Relaxed structures from a DFT study of the aqueous equilibrium [Zr(O2)(OH)2(H2O)2] + H2O2 ⇌ [Zr(O2)2(H2O)4]; ligand, in any protonation state: peroxide

They can include metastable forms and fragments. Learned potentials proposed many of the starting structures.

A dissolved species (8 H, 8 O and 1 Zr atoms, singlet), relaxed in B3LYP-D4 in a continuum of water:
17
pbc="F F F"
Zr 0.024 -0.564 -0.568
O 1.223 -2.209 -0.325
O -0.183 -2.494 0.05
O -1.474 2.063 0.336
O -0.247 1.554 -0.251
O -0.473 -0.699 -2.494
O 2.111 0.346 -1.022
O 0.569 -0.246 1.88
O -2.142 -0.467 0.167
H -2.42 -1.034 0.903
H -0.769 -0.026 -3.125
H 2.224 1.306 -0.921
H 1.171 -0.912 2.248
H -1.182 2.363 1.215
H 2.886 -0.066 -0.606
H 0.979 0.611 2.077
H -2.297 0.473 0.436

A dissolved species (6 H, 7 O and 1 Zr atoms, singlet), relaxed in B3LYP-D4 in a continuum of water:
14
pbc="F F F"
Zr -0.126 0.656 -0.354
O -2.139 0.336 -0.832
O -1.728 -1.064 -1.02
O -0.617 2.591 0.013
O 0.729 2.249 0.567
O -0.68 -0.198 1.755
O 1.751 -0.64 0.202
O 0.633 0.65 -2.197
H -1.121 -1.061 1.825
H 1.681 -1.295 0.916
H -0.011 -0.18 2.458
H 1.53 0.553 -2.546
H -2.135 -1.524 -0.263
H 2.232 -1.074 -0.522

A dissolved species (10 H, 9 O and 1 Zr atoms, singlet), relaxed in B3LYP-D4 in a continuum of water:
20
pbc="F F F"
Zr -0.168 -0.145 0.017
O -1.109 -0.774 1.781
O -0.302 -0.743 2.982
O -0.949 1.614 -0.849
O 0.003 2.661 -1.164
O 1.654 0.578 -1.269
O 1.512 -1.651 0.681
O -0.14 -1.62 -1.415
O 0.914 0.966 1.402
O -2.478 -0.4 -0.354
H 0.342 -0.024 2.741
H -0.362 3.026 -1.99
H 1.404 1.508 -1.476
H 1.705 0.118 -2.123
H 1.365 -2.546 0.333
H 1.574 -1.744 1.647
H -0.979 -1.791 -1.866
H 1.874 1.072 1.351
H -2.868 0.304 -0.901
H -2.991 -0.408 0.472

A dissolved species (8 H, 8 O and 1 Zr atoms, singlet), relaxed in B3LYP-D4 in a continuum of water:
17
pbc="F F F"
Zr 0.664 -0.176 -0.145
O 1.199 0.374 1.843
O 1.434 -1.071 1.844
O 2.662 -0.201 -0.614
O 1.849 0.361 -1.725
O -1.414 -0.318 1.001
O 0.195 2.119 0.067
O 0.174 -2.08 -0.677
O -0.881 0.374 -1.819
H 0.708 -1.431 2.39
H -1.762 0.49 1.411
H -2.164 -0.729 0.541
H -0.385 2.495 -0.615
H -0.136 2.455 0.916
H 0.3 -2.803 -0.046
H -1.799 0.093 -1.67
H -0.644 0.05 -2.703

A dissolved species (8 H, 8 O and 1 Zr atoms, singlet), relaxed in B3LYP-D4 in a continuum of water:
17
pbc="F F F"
Zr 0.437 0.447 -0.486
O -0.482 2.024 -1.438
O -0.216 0.902 -2.384
O 2.189 1.406 0.01
O 2.441 0.26 -0.913
O 0.867 -0.99 1.329
O -1.658 -0.475 0.051
O 0.472 -1.649 -1.51
O -0.289 1.749 1.312
H 0.129 -1.193 1.926
H 1.606 -0.724 1.9
H -2.345 0.137 0.361
H -2.08 -1.028 -0.627
H 0.657 -2.409 -0.934
H -0.308 -1.895 -2.034
H -0.225 1.342 2.191
H -1.194 2.096 1.246

A dissolved species (6 H, 7 O and 1 Zr atoms, singlet), relaxed in B3LYP-D4 in a continuum of water:
14
pbc="F F F"
Zr -0.502 0.195 0.301
O -1.999 1.41 -0.391
O -2.461 0.004 -0.268
O -0.643 0.44 2.291
O 0.738 -0.058 1.967
O 1.093 -0.473 -1.217
O -0.773 -2.074 0.38
O 0.629 2.159 -0.025
H 1.384 -1.4 -1.231
H -0.004 -2.647 0.534
H 1.598 2.177 0.05
H 1.886 0.07 -1.358
H 0.396 2.73 -0.775
H -1.342 -2.532 -0.259

A dissolved species (8 H, 8 O and 1 Zr atoms, singlet), relaxed in B3LYP-D4 in a continuum of water:
17
pbc="F F F"
Zr 0.083 0.483 -0.63
O 1.34 2.101 -0.495
O 1.965 1.003 -1.289
O -0.829 0.371 -2.47
O -1.475 1.408 -1.611
O -1.541 -1.056 0.112
O -0.885 1.684 1.12
O 1.027 -0.476 1.299
O 0.904 -1.565 -1.381
H -1.443 -1.412 1.01
H -2.462 -0.759 0.041
H -0.278 2.029 1.795
H -1.602 1.244 1.607
H 1.233 0.129 2.031
H 1.818 -1.026 1.178
H 1.8 -1.815 -1.104
H 0.346 -2.342 -1.212

A dissolved species (8 H, 8 O and 1 Zr atoms, singlet), relaxed in B3LYP-D4 in a continuum of water:
17
pbc="F F F"
Zr -0.724 -0.526 -0.003
O -1.562 -2.091 -0.99
O -1.07 -2.5 0.355
O 0.498 1.693 0.379
O 0.418 2.542 -0.784
O -0.76 0.518 -1.79
O -2.249 0.387 0.924
O 0.307 -0.753 2.068
O 1.465 -1.005 -0.654
H 1.453 1.503 0.448
H -0.025 1.893 -1.425
H -0.822 0.144 -2.679
H -2.616 1.261 0.731
H 0.942 -1.481 2.181
H 0.719 0.026 2.477
H 2.123 -1.227 0.025
H 1.903 -0.387 -1.263

A dissolved species (6 H, 7 O and 1 Zr atoms, singlet), relaxed in B3LYP-D4 in a continuum of water:
14
pbc="F F F"
Zr -0.471 0.164 0.105
O 1.061 1.561 -0.054
O 1.81 0.682 0.853
O -1.927 1.235 1.151
O -0.924 1.132 2.218
O -1.783 0.289 -1.418
O 0.883 -0.959 -1.498
O -0.553 -1.639 0.959
H -0.561 2.036 2.286
H 0.139 -2.141 1.414
H -1.77 -0.282 -2.201
H 1.044 -0.493 -2.335
H 0.583 -1.849 -1.746
H 2.47 0.265 0.267

A dissolved species with 12 outer waters (32 H, 20 O and 1 Zr atoms, singlet), relaxed in B3LYP-D4 in a continuum of water:
53
pbc="F F F"
Zr 0.359 0.465 -0.392
O 1.008 2.381 -0.875
O 1.686 1.366 -1.717
O -0.989 -0.123 -1.869
O -1.631 0.818 -0.931
O -0.319 -1.236 1.036
O -0.42 1.659 1.391
O 2.167 0.248 1.072
O 1.462 -1.364 -1.238
H 0.317 -1.967 1.089
H -1.219 -1.661 0.97
H 0.258 1.976 2.03
H -1.199 1.329 1.918
H 2.106 0.842 1.857
H 2.99 0.547 0.583
H 2.037 -1.837 -0.593
H 0.957 -2.078 -1.717
O 2.893 3.57 0.629
H 2.189 3.157 0.052
H 3.679 3.031 0.437
O -2.61 0.865 2.728
H -3.156 0.57 1.956
H -2.454 0.062 3.248
O 1.823 2.334 2.779
H 2.295 2.921 2.129
H 2.082 2.612 3.67
O -3.786 0.05 0.425
H -4.532 0.499 -0.036
H -2.982 0.282 -0.12
O -3.223 2.513 -2.272
H -2.561 1.943 -1.796
H -2.994 3.423 -2.031
O -2.311 -2.449 -1.976
H -2.532 -2.647 -1.043
H -1.889 -1.548 -1.925
O -2.742 -2.376 0.809
H -3.33 -1.582 0.743
H -3.077 -2.911 1.544
O -5.529 1.59 -1.083
H -4.754 1.971 -1.568
H -6.041 1.119 -1.758
O 3.069 -2.345 0.76
H 2.861 -3.109 1.319
H 2.78 -1.548 1.251
O 4.116 1.063 -0.547
H 3.332 1.192 -1.142
H 4.517 0.201 -0.804
O 0.18 -3.342 -2.536
H 0.372 -4.197 -2.122
H -0.775 -3.157 -2.332
O 5.07 -1.52 -0.999
H 5.969 -1.667 -0.668
H 4.48 -1.935 -0.333

A dissolved species with 12 outer waters (32 H, 20 O and 1 Zr atoms, singlet), relaxed in B3LYP-D4 in a continuum of water:
53
pbc="F F F"
Zr 0.183 0.583 -0.868
O 1.65 2.063 -1.006
O 2.007 0.914 -1.862
O -0.912 0.516 -2.636
O -1.32 1.677 -1.812
O -1.571 -0.62 -0.022
O -0.4 2.023 0.822
O 1.186 -0.363 0.993
O 0.738 -1.518 -1.575
H -1.484 -1.054 0.859
H -2.453 -0.19 -0.086
H 0.247 2.075 1.562
H -1.303 1.99 1.229
H 1.493 0.289 1.673
H 1.931 -0.987 0.789
H 1.546 -1.893 -1.165
H 0.043 -2.241 -1.593
O 3.032 -1.986 -0.042
H 3.698 -1.303 -0.323
H 3.52 -2.714 0.37
O 1.918 1.778 -4.418
H 1.954 1.463 -3.477
H 2.822 2.066 -4.614
O 3.608 2.4 0.772
H 2.895 2.32 0.072
H 3.972 3.292 0.676
O -0.896 -1.767 2.344
H -1.337 -1.122 2.954
H -0.044 -1.359 2.086
O 4.403 0.15 -0.935
H 3.54 0.423 -1.355
H 4.5 0.809 -0.223
O 1.719 1.748 2.563
H 2.512 2.104 2.085
H 1.899 1.806 3.512
O -2.903 1.919 1.866
H -3.36 1.668 1.026
H -3.279 2.771 2.133
O -3.603 1.094 -0.607
H -2.836 1.385 -1.185
H -4.352 0.905 -1.19
O -1.168 -3.357 -1.735
H -1.836 -2.75 -2.135
H -1.48 -3.548 -0.82
O -2.763 -1.421 -2.906
H -2.119 -0.666 -2.807
H -2.865 -1.54 -3.861
O -1.848 -3.955 0.899
H -2.802 -4.022 1.052
H -1.553 -3.205 1.463
O -2.265 0.062 3.822
H -1.741 0.545 4.479
H -2.526 0.74 3.156

A dissolved species with 12 outer waters (32 H, 20 O and 1 Zr atoms, singlet), relaxed in B3LYP-D4 in a continuum of water:
53
pbc="F F F"
Zr 0.304 -0.923 0.225
O 0.931 -0.775 2.26
O 0.461 -2.155 2.166
O 2.164 -1.738 -0.117
O 1.658 -1.088 -1.342
O -1.765 -0.232 1.161
O 0.917 1.286 0.571
O -0.852 -2.509 -0.414
O -0.737 0.221 -1.524
H -0.392 -2.148 2.693
H -1.723 0.678 1.554
H -2.489 -0.221 0.493
H 0.902 1.879 -0.219
H 1.812 1.411 1.009
H -1.045 -3.225 0.206
H -1.721 0.239 -1.443
H -0.542 -0.247 -2.383
O -1.14 2.165 2.232
H -0.337 2.068 1.67
H -1.554 3 1.968
O 2.883 1.028 -2.392
H 2.481 0.23 -1.941
H 2.221 1.732 -2.236
O -3.381 -0.235 -1.075
H -4.153 0.255 -1.393
H -3.279 -1.035 -1.655
O -2.529 -2.408 -2.469
H -1.898 -2.521 -1.699
H -1.955 -2.047 -3.166
O -4.024 -2.942 4.704
H -4.694 -2.253 4.826
H -3.269 -2.481 4.269
O 4.864 1.499 -0.562
H 5.319 2.325 -0.784
H 4.188 1.373 -1.277
O -0.317 0.439 4.371
H -0.724 1.183 3.888
H 0.231 0.011 3.668
O 0.06 -1.247 -3.623
H 0.672 -1.621 -2.956
H 0.649 -0.685 -4.182
O 3.304 1.58 1.666
H 3.41 2.435 2.109
H 3.925 1.607 0.891
O 0.626 2.597 -1.794
H -0.061 1.902 -1.901
H 0.18 3.451 -1.897
O -1.851 -1.728 3.475
H -1.465 -1.004 4.021
H -2.101 -1.256 2.648
O 1.924 0.34 -4.914
H 1.571 1.148 -5.316
H 2.344 0.639 -4.071

A dissolved species with 12 outer waters (32 H, 20 O and 1 Zr atoms, singlet), relaxed in B3LYP-D4 in a continuum of water:
53
pbc="F F F"
Zr 0.234 0.344 0.164
O 1.028 0.849 2.076
O 1.199 -0.598 2.006
O 2.238 0.209 -0.459
O 1.346 0.7 -1.523
O -1.734 0.337 1.451
O -0.023 2.607 0.329
O -0.436 -1.568 -0.289
O -1.392 0.842 -1.438
H 0.494 -0.97 2.628
H -1.998 1.227 1.794
H -2.498 -0.06 0.978
H -0.219 3.123 -0.502
H -0.666 2.894 1.019
H -0.324 -2.295 0.359
H -2.217 0.342 -1.281
H -1.131 0.606 -2.367
O 0.294 -2.267 -2.742
H -0.04 -2.06 -1.818
H -0.134 -3.098 -2.996
O 3.593 2.484 0.169
H 3.105 1.646 -0.036
H 2.904 3.091 0.475
O 2.466 -3.807 0.92
H 2.591 -3.255 0.102
H 3.041 -3.399 1.586
O 0.994 2.331 -3.62
H 0.386 1.644 -3.961
H 1.395 1.866 -2.849
O -0.655 0.021 -3.922
H -0.306 -0.856 -3.62
H -1.39 -0.178 -4.522
O -0.401 3.995 -1.939
H -1.334 4.01 -2.2
H 0.048 3.431 -2.621
O -3.089 -1.134 -0.401
H -2.176 -1.527 -0.417
H -3.72 -1.863 -0.486
O -1.817 2.866 2.392
H -1.309 2.642 3.215
H -2.517 3.486 2.645
O -0.819 -1.61 3.336
H -0.742 -2.434 2.802
H -1.396 -1.02 2.81
O 2.796 -2.293 -1.332
H 2.652 -1.368 -0.996
H 2.026 -2.437 -1.92
O -0.15 -3.652 1.597
H 0.818 -3.768 1.403
H -0.568 -4.502 1.398
O -0.158 1.865 4.28
H 0.3 1.4 3.532
H -0.586 1.16 4.79
